Relaxed surfaces of TiC2Zr2Pb2 (R-3m)

Miller indices refer to the conventional cell with roughly a = 3.3 Å, c = 38.8 Å. A slab's termination, or an adsorbate's site, needn't be the most stable one. Unless it was free, the lattice is the bulk crystal's, which may come from another functional.

A (0001) slab (2 C, 2 Pb, 1 Ti and 2 Zr atoms), relaxed in RPBE:
7
Lattice="3.339 0 0 -1.6695 2.8916 0 0 0 25.3806" pbc="T T F"
Pb 0 0 7.458
Zr 0 1.928 10.258
C 1.669 0.964 11.43
Ti 0 0 12.69
C 0 1.928 13.951
Zr 1.669 0.964 15.123
Pb 0 0 17.922

A (0001) slab with OH added as an adsorbate (6 C, 1 H, 1 O, 6 Pb, 3 Ti and 6 Zr atoms), relaxed in RPBE with the first 15 atoms held:
23
Lattice="0 5.7833 0 -5.0084 2.8916 0 0 0 25.3806" pbc="T T F"
Pb 0 0 6.208
Pb -1.669 2.892 6.208
Pb -3.339 5.783 6.208
Zr -3.339 1.928 9.008
Zr 0 1.928 9.008
Zr -1.669 4.819 9.008
C -1.669 0.964 10.18
C -3.339 3.856 10.18
C 0 3.856 10.18
Ti 0 0 11.44
Ti -1.669 2.892 11.44
Ti -3.339 5.783 11.44
C -3.339 1.928 12.701
C 0 1.928 12.701
C -1.669 4.819 12.701
Zr -1.693 0.978 13.875
Zr -0.001 3.825 13.873
Zr -3.313 3.872 13.873
Pb -4.986 2.878 16.362
Pb -1.656 2.877 16.708
Pb -3.319 5.779 16.708
O -0.248 0.143 18.495
H -4.503 2.6 18.936

A (0001) slab with OH added as an adsorbate (6 C, 1 H, 1 O, 6 Pb, 3 Ti and 6 Zr atoms), relaxed in RPBE with the first 15 atoms held:
23
Lattice="0 5.7833 0 -5.0084 2.8916 0 0 0 25.3806" pbc="T T F"
Pb 0 0 6.208
Pb -1.669 2.892 6.208
Pb -3.339 5.783 6.208
Zr -3.339 1.928 9.008
Zr 0 1.928 9.008
Zr -1.669 4.819 9.008
C -1.669 0.964 10.18
C -3.339 3.856 10.18
C 0 3.856 10.18
Ti 0 0 11.44
Ti -1.669 2.892 11.44
Ti -3.339 5.783 11.44
C -3.339 1.928 12.701
C 0 1.928 12.701
C -1.669 4.819 12.701
Zr -3.334 3.86 13.863
Zr -0.002 3.856 13.883
Zr -1.671 6.741 13.863
Pb -3.495 5.874 16.475
Pb -0.123 0.141 16.86
Pb -1.853 2.927 16.86
O -0.862 4.353 18.549
H -1.546 4.748 19.124
